Relaxed crystal structures

AgGa(SeO4)2 (C2/m), relaxed in HSE06:
{"group": "C2/m", "cell": {"a": 8.301, "b": 5.385, "c": 7.636, "beta": 91.41}, "sites": [["Ag", "2a", 0, 0, 0], ["Ga", "2c", 0, 0, 0.5], ["Se", "4i", 0.3503, 0, 0.2939], ["O", "4i", 0.2292, 0, 0.4599], ["O", "4i", 0.2666, 0, 0.1023], ["O", "8j", 0.0317, 0.2535, 0.6876]]}

AgGa(SO4)2 (C2/m), relaxed in HSE06:
{"group": "C2/m", "cell": {"a": 8.084, "b": 5.121, "c": 7.636, "beta": 87.55}, "sites": [["Ag", "2a", 0, 0, 0], ["Ga", "2c", 0, 0, 0.5], ["S", "4i", 0.3453, 0, 0.7032], ["O", "4i", 0.23, 0, 0.5597], ["O", "4i", 0.2664, 0, 0.8759], ["O", "8j", 0.0468, 0.2654, 0.3166]]}

HgGe(PO4)2 (C2/m), relaxed in HSE06:
{"group": "C2/m", "cell": {"a": 8.097, "b": 5.113, "c": 7.581, "beta": 98.35}, "sites": [["Hg", "2a", 0, 0, 0], ["Ge", "2c", 0, 0, 0.5], ["P", "4i", 0.3281, 0, 0.3031], ["O", "4i", 0.2131, 0, 0.4434], ["O", "4i", 0.2407, 0, 0.1099], ["O", "8j", 0.0597, 0.255, 0.677]]}

BaHf(PO4)2 (C2/m), relaxed in HSE06:
{"group": "C2/m", "cell": {"a": 8.633, "b": 5.308, "c": 7.915, "beta": 92.71}, "sites": [["Ba", "2a", 0, 0, 0], ["Hf", "2c", 0, 0, 0.5], ["P", "4i", 0.3591, 0, 0.72], ["O", "4i", 0.2231, 0, 0.5891], ["O", "4i", 0.3112, 0, 0.9005], ["O", "8j", 0.0413, 0.2637, 0.3127]]}

TlAg(SeO4)2 (C2/m), relaxed in HSE06:
{"group": "C2/m", "cell": {"a": 8.673, "b": 5.68, "c": 7.762, "beta": 91.59}, "sites": [["Tl", "2a", 0, 0, 0], ["Ag", "2c", 0, 0, 0.5], ["Se", "4i", 0.3519, 0, 0.7761], ["O", "4i", 0.2558, 0, 0.5965], ["O", "4i", 0.2496, 0, 0.9516], ["O", "8j", 0.0352, 0.2647, 0.2141]]}

BaGe(PO4)2 (C2/m), relaxed in HSE06:
{"group": "C2/m", "cell": {"a": 8.056, "b": 5.08, "c": 7.756, "beta": 94.41}, "sites": [["Ba", "2a", 0, 0, 0], ["Ge", "2c", 0, 0, 0.5], ["P", "4i", 0.3658, 0, 0.6965], ["O", "4i", 0.2254, 0, 0.5543], ["O", "4i", 0.3157, 0, 0.8802], ["O", "8j", 0.0244, 0.2528, 0.3258]]}
